Relaxed structures from a DFT study of Ta(CH3)2Cl adsorbed on Al-terminated Al3Ta(110)

They can include metastable forms and reference structures, such as a clean host or a free molecule. Learned potentials proposed many of the starting structures, and made any amorphous part.

A slab (Al66C2ClH6Ta19), relaxed in rev-vdW-DF2 with the first 48 atoms held:
94
Lattice="10.8783 0 0 -2.7196 12.8247 0 0 0 25" pbc="T T F"
Al 1.36 2.138 6
Al 4.079 2.138 6
Al 6.799 2.138 6
Al 9.518 2.138 6
Al -1.36 6.412 6
Al 1.36 6.412 6
Al 4.079 6.412 6
Al 6.799 6.412 6
Al -1.36 10.687 6
Al 1.36 10.687 6
Al 4.079 10.687 6
Al 6.799 10.687 6
Al 0 0 7.36
Ta 2.72 0 7.36
Al 5.439 0 7.36
Ta 8.159 0 7.36
Ta 0 4.275 7.36
Al 2.72 4.275 7.36
Ta 5.439 4.275 7.36
Al 8.159 4.275 7.36
Al 0 8.55 7.36
Ta 2.72 8.55 7.36
Al 5.439 8.55 7.36
Ta 8.159 8.55 7.36
Al 1.36 2.138 8.72
Al 4.079 2.138 8.72
Al 6.799 2.138 8.72
Al 9.518 2.138 8.72
Al -1.36 6.412 8.72
Al 1.36 6.412 8.72
Al 4.079 6.412 8.72
Al 6.799 6.412 8.72
Al -1.36 10.687 8.72
Al 1.36 10.687 8.72
Al 4.079 10.687 8.72
Al 6.799 10.687 8.72
Ta 0 0 10.079
Al 2.72 0 10.079
Ta 5.439 0 10.079
Al 8.159 0 10.079
Al 0 4.275 10.079
Ta 2.72 4.275 10.079
Al 5.439 4.275 10.079
Ta 8.159 4.275 10.079
Ta 0 8.55 10.079
Al 2.72 8.55 10.079
Ta 5.439 8.55 10.079
Al 8.159 8.55 10.079
Al 1.361 2.134 11.396
Al 4.082 2.13 11.441
Al 6.797 2.132 11.427
Al 9.519 2.134 11.403
Al -1.36 6.416 11.402
Al 1.361 6.417 11.397
Al 4.082 6.42 11.439
Al 6.797 6.417 11.429
Al -1.36 10.69 11.415
Al 1.358 10.694 11.419
Al 4.078 10.681 11.415
Al 6.799 10.685 11.41
Ta 5.447 4.275 12.741
Ta 2.718 0.033 12.803
Ta -0.007 4.276 12.783
Ta 2.716 8.525 12.807
Ta 8.159 8.55 12.778
Ta 5.437 12.817 12.783
Al 2.71 4.277 12.944
Al 5.434 0.007 13.008
Al 8.161 4.273 12.986
Al 5.436 8.536 13.008
Al -0.007 8.566 12.998
Al 8.153 12.815 12.997
Al 1.323 2.127 14.017
Al 9.518 2.129 14.046
Al -1.36 6.42 14.045
Al 1.323 6.426 14.018
Al 6.809 2.06 14.109
Al 6.811 6.485 14.111
Al -1.35 10.701 14.054
Al 1.362 10.684 14.065
Al 4.079 10.681 14.06
Al 6.806 10.682 14.051
Al 4.09 2.166 14.225
Al 4.089 6.383 14.223
Ta 5.496 4.272 15.393
H 3.839 1.69 16.419
C 3.954 2.791 16.365
C 3.964 5.768 16.363
H 3.854 6.87 16.419
H 2.988 3.226 16.663
Cl 7.448 4.249 16.703
H 2.999 5.337 16.67
H 4.685 2.977 17.188
H 4.702 5.578 17.179

A slab (Al66C2ClH6Ta19), relaxed in rev-vdW-DF2 with the first 48 atoms held:
94
Lattice="10.8783 0 0 -2.7196 12.8247 0 0 0 25" pbc="T T F"
Al 1.36 2.138 6
Al 4.079 2.138 6
Al 6.799 2.138 6
Al 9.518 2.138 6
Al -1.36 6.412 6
Al 1.36 6.412 6
Al 4.079 6.412 6
Al 6.799 6.412 6
Al -1.36 10.687 6
Al 1.36 10.687 6
Al 4.079 10.687 6
Al 6.799 10.687 6
Al 0 0 7.36
Ta 2.72 0 7.36
Al 5.439 0 7.36
Ta 8.159 0 7.36
Ta 0 4.275 7.36
Al 2.72 4.275 7.36
Ta 5.439 4.275 7.36
Al 8.159 4.275 7.36
Al 0 8.55 7.36
Ta 2.72 8.55 7.36
Al 5.439 8.55 7.36
Ta 8.159 8.55 7.36
Al 1.36 2.138 8.72
Al 4.079 2.138 8.72
Al 6.799 2.138 8.72
Al 9.518 2.138 8.72
Al -1.36 6.412 8.72
Al 1.36 6.412 8.72
Al 4.079 6.412 8.72
Al 6.799 6.412 8.72
Al -1.36 10.687 8.72
Al 1.36 10.687 8.72
Al 4.079 10.687 8.72
Al 6.799 10.687 8.72
Ta 0 0 10.079
Al 2.72 0 10.079
Ta 5.439 0 10.079
Al 8.159 0 10.079
Al 0 4.275 10.079
Ta 2.72 4.275 10.079
Al 5.439 4.275 10.079
Ta 8.159 4.275 10.079
Ta 0 8.55 10.079
Al 2.72 8.55 10.079
Ta 5.439 8.55 10.079
Al 8.159 8.55 10.079
Al 1.36 2.13 11.397
Al 4.075 2.137 11.425
Al 9.516 2.129 11.405
Al 1.357 6.421 11.393
Al 4.075 6.419 11.424
Al 6.804 6.415 11.418
Al 9.517 6.413 11.383
Al -1.357 10.686 11.417
Al 1.364 10.694 11.416
Al 4.085 10.684 11.42
Al 6.801 10.676 11.417
Al 6.798 2.137 11.463
Ta 2.729 0.025 12.795
Ta -0.004 4.273 12.781
Ta 5.416 4.299 12.75
Ta 2.721 8.542 12.801
Ta 8.165 8.521 12.794
Ta 5.455 12.82 12.78
Al 2.701 4.278 12.949
Al 5.455 0.013 13.01
Al 8.152 4.236 12.983
Al 0.004 8.573 12.989
Al -2.711 12.796 12.987
Al 5.445 8.512 13.064
Al 1.345 2.119 14.02
Al 9.551 2.111 14.049
Al -1.322 6.422 13.99
Al 1.343 6.424 14.016
Al 6.842 6.402 14.142
Al -1.351 10.685 14.057
Al 1.365 10.688 14.06
Al 4.097 10.683 14.061
Al 6.808 10.676 14.058
Al 4.096 2.126 14.178
Al 4.053 6.413 14.157
Al 6.884 2.034 14.269
Ta 5.585 4.156 15.344
H 8.214 5.138 16.212
C 4.134 2.574 16.315
C 7.185 5.532 16.253
H 4.034 1.474 16.377
Cl 3.959 5.748 16.494
H 7.24 6.608 16.505
H 3.202 3.018 16.698
H 4.942 2.768 17.067
H 6.709 5.107 17.173

A slab (Al66C2ClH6Ta19), relaxed in rev-vdW-DF2 with the first 48 atoms held:
94
Lattice="10.8783 0 0 -2.7196 12.8247 0 0 0 25" pbc="T T F"
Al 1.36 2.138 6
Al 4.079 2.138 6
Al 6.799 2.138 6
Al 9.518 2.138 6
Al -1.36 6.412 6
Al 1.36 6.412 6
Al 4.079 6.412 6
Al 6.799 6.412 6
Al -1.36 10.687 6
Al 1.36 10.687 6
Al 4.079 10.687 6
Al 6.799 10.687 6
Al 0 0 7.36
Ta 2.72 0 7.36
Al 5.439 0 7.36
Ta 8.159 0 7.36
Ta 0 4.275 7.36
Al 2.72 4.275 7.36
Ta 5.439 4.275 7.36
Al 8.159 4.275 7.36
Al 0 8.55 7.36
Ta 2.72 8.55 7.36
Al 5.439 8.55 7.36
Ta 8.159 8.55 7.36
Al 1.36 2.138 8.72
Al 4.079 2.138 8.72
Al 6.799 2.138 8.72
Al 9.518 2.138 8.72
Al -1.36 6.412 8.72
Al 1.36 6.412 8.72
Al 4.079 6.412 8.72
Al 6.799 6.412 8.72
Al -1.36 10.687 8.72
Al 1.36 10.687 8.72
Al 4.079 10.687 8.72
Al 6.799 10.687 8.72
Ta 0 0 10.079
Al 2.72 0 10.079
Ta 5.439 0 10.079
Al 8.159 0 10.079
Al 0 4.275 10.079
Ta 2.72 4.275 10.079
Al 5.439 4.275 10.079
Ta 8.159 4.275 10.079
Ta 0 8.55 10.079
Al 2.72 8.55 10.079
Ta 5.439 8.55 10.079
Al 8.159 8.55 10.079
Al 1.357 2.134 11.419
Al 4.079 2.137 11.401
Al 6.799 2.133 11.398
Al 9.519 2.132 11.436
Al -1.359 6.417 11.431
Al 1.356 6.414 11.448
Al 4.077 6.416 11.399
Al 6.801 6.416 11.399
Al -1.358 10.682 11.414
Al 1.362 10.686 11.411
Al 4.082 10.692 11.414
Al 6.8 10.694 11.416
Ta 8.16 0.026 12.797
Ta -0.001 4.274 12.759
Ta 5.429 4.277 12.786
Ta 8.162 8.53 12.798
Ta 2.731 8.553 12.773
Ta 0.001 12.816 12.784
Al 0.001 0.002 13.016
Al 2.716 4.289 12.993
Al 8.149 4.279 12.961
Al 0.006 8.534 12.996
Al 5.441 8.573 12.988
Al 2.719 12.814 12.999
Al 4.084 2.128 14.037
Al 6.772 2.129 14.024
Al 4.093 6.436 14.039
Al 6.776 6.428 14.022
Al 1.375 2.079 14.079
Al -1.357 10.681 14.056
Al 1.374 10.68 14.053
Al 4.091 10.699 14.053
Al 6.808 10.685 14.062
Al 9.525 2.129 14.19
Al -1.354 6.419 14.197
Al 1.403 6.502 14.177
Ta 0.128 4.382 15.421
H 2.967 4.092 16.134
C 9.566 6.01 16.348
H -1.368 7.115 16.378
Cl 9.328 2.898 16.549
C 1.955 4.102 16.565
H 8.619 5.611 16.741
H 1.819 3.163 17.141
H -0.52 5.799 17.109
H 1.92 4.941 17.294

A slab (Al66C2ClH6Ta19), relaxed in rev-vdW-DF2 with the first 48 atoms held:
94
Lattice="10.8783 0 0 -2.7196 12.8247 0 0 0 25" pbc="T T F"
Al 1.36 2.138 6
Al 4.079 2.138 6
Al 6.799 2.138 6
Al 9.518 2.138 6
Al -1.36 6.412 6
Al 1.36 6.412 6
Al 4.079 6.412 6
Al 6.799 6.412 6
Al -1.36 10.687 6
Al 1.36 10.687 6
Al 4.079 10.687 6
Al 6.799 10.687 6
Al 0 0 7.36
Ta 2.72 0 7.36
Al 5.439 0 7.36
Ta 8.159 0 7.36
Ta 0 4.275 7.36
Al 2.72 4.275 7.36
Ta 5.439 4.275 7.36
Al 8.159 4.275 7.36
Al 0 8.55 7.36
Ta 2.72 8.55 7.36
Al 5.439 8.55 7.36
Ta 8.159 8.55 7.36
Al 1.36 2.138 8.72
Al 4.079 2.138 8.72
Al 6.799 2.138 8.72
Al 9.518 2.138 8.72
Al -1.36 6.412 8.72
Al 1.36 6.412 8.72
Al 4.079 6.412 8.72
Al 6.799 6.412 8.72
Al -1.36 10.687 8.72
Al 1.36 10.687 8.72
Al 4.079 10.687 8.72
Al 6.799 10.687 8.72
Ta 0 0 10.079
Al 2.72 0 10.079
Ta 5.439 0 10.079
Al 8.159 0 10.079
Al 0 4.275 10.079
Ta 2.72 4.275 10.079
Al 5.439 4.275 10.079
Ta 8.159 4.275 10.079
Ta 0 8.55 10.079
Al 2.72 8.55 10.079
Ta 5.439 8.55 10.079
Al 8.159 8.55 10.079
Al 1.362 2.134 11.41
Al 4.081 2.137 11.414
Al 6.8 2.142 11.416
Al 9.52 2.133 11.415
Al 1.357 6.409 11.4
Al 4.081 6.409 11.398
Al 6.8 6.408 11.432
Al 9.515 6.41 11.447
Al -1.361 10.69 11.419
Al 1.36 10.688 11.4
Al 4.08 10.692 11.399
Al 6.8 10.694 11.435
Ta 2.725 -0.001 12.778
Ta 0.008 4.266 12.774
Ta 5.443 4.301 12.797
Ta 2.711 8.549 12.786
Ta 8.157 8.552 12.76
Ta 5.438 12.808 12.803
Al 5.436 0.015 13
Al 2.722 4.255 12.987
Al 8.165 4.285 12.996
Al -0.003 8.531 12.994
Al 5.43 8.55 12.961
Al -2.717 12.818 13.016
Al 1.373 6.388 14.04
Al 4.055 6.398 14.02
Al 1.364 10.695 14.037
Al 4.052 10.699 14.024
Al 1.368 2.134 14.051
Al 4.093 2.149 14.055
Al 6.806 2.134 14.061
Al 9.528 2.135 14.06
Al -1.341 10.741 14.077
Al -1.318 6.319 14.179
Al 6.806 6.404 14.196
Al 6.806 10.697 14.191
Ta 8.286 8.435 15.423
H 0.247 8.716 16.13
C 6.833 6.827 16.349
H 6.759 5.723 16.38
C -0.763 8.71 16.566
Cl 6.631 9.949 16.551
H 5.89 7.24 16.737
H 7.626 7.026 17.113
H -0.893 9.649 17.142
H -0.799 7.871 17.294

A slab (Al66C2ClH6Ta19), relaxed in rev-vdW-DF2 with the first 48 atoms held:
94
Lattice="10.8783 0 0 -2.7196 12.8247 0 0 0 25" pbc="T T F"
Al 1.36 2.138 6
Al 4.079 2.138 6
Al 6.799 2.138 6
Al 9.518 2.138 6
Al -1.36 6.412 6
Al 1.36 6.412 6
Al 4.079 6.412 6
Al 6.799 6.412 6
Al -1.36 10.687 6
Al 1.36 10.687 6
Al 4.079 10.687 6
Al 6.799 10.687 6
Al 0 0 7.36
Ta 2.72 0 7.36
Al 5.439 0 7.36
Ta 8.159 0 7.36
Ta 0 4.275 7.36
Al 2.72 4.275 7.36
Ta 5.439 4.275 7.36
Al 8.159 4.275 7.36
Al 0 8.55 7.36
Ta 2.72 8.55 7.36
Al 5.439 8.55 7.36
Ta 8.159 8.55 7.36
Al 1.36 2.138 8.72
Al 4.079 2.138 8.72
Al 6.799 2.138 8.72
Al 9.518 2.138 8.72
Al -1.36 6.412 8.72
Al 1.36 6.412 8.72
Al 4.079 6.412 8.72
Al 6.799 6.412 8.72
Al -1.36 10.687 8.72
Al 1.36 10.687 8.72
Al 4.079 10.687 8.72
Al 6.799 10.687 8.72
Ta 0 0 10.079
Al 2.72 0 10.079
Ta 5.439 0 10.079
Al 8.159 0 10.079
Al 0 4.275 10.079
Ta 2.72 4.275 10.079
Al 5.439 4.275 10.079
Ta 8.159 4.275 10.079
Ta 0 8.55 10.079
Al 2.72 8.55 10.079
Ta 5.439 8.55 10.079
Al 8.159 8.55 10.079
Al 1.361 2.145 11.416
Al 4.081 2.132 11.414
Al 6.801 2.136 11.412
Al 9.521 2.143 11.414
Al -1.359 6.408 11.399
Al 1.36 6.407 11.435
Al 4.077 6.409 11.418
Al 6.799 6.412 11.401
Al -1.358 10.691 11.399
Al 1.361 10.692 11.431
Al 4.076 10.689 11.447
Al 6.797 10.691 11.399
Ta 8.17 0.004 12.773
Ta 0.002 4.301 12.797
Ta 5.441 4.267 12.785
Ta 2.718 8.548 12.76
Ta 8.149 8.553 12.786
Ta 0.004 12.805 12.798
Al 0.002 0.023 12.988
Al 2.72 4.278 13.017
Al 8.158 4.264 12.999
Al -0.01 8.554 12.961
Al 5.436 8.565 12.993
Al 2.725 12.81 12.995
Al 6.804 6.404 14.037
Al 9.492 6.405 14.025
Al -1.382 10.703 14.021
Al 6.813 10.711 14.04
Al 1.369 2.135 14.062
Al 4.082 2.132 14.056
Al 6.814 2.13 14.053
Al 9.531 2.15 14.053
Al 4.096 6.355 14.077
Al 1.366 6.404 14.189
Al 1.366 10.695 14.197
Al 4.123 10.777 14.175
Ta 2.848 8.661 15.422
H 5.685 8.368 16.13
C 1.407 10.286 16.348
H 1.343 11.39 16.377
Cl 1.178 7.168 16.55
C 4.675 8.375 16.565
H 0.463 9.881 16.743
H 4.543 7.437 17.14
H 2.204 10.082 17.107
H 4.64 9.214 17.293
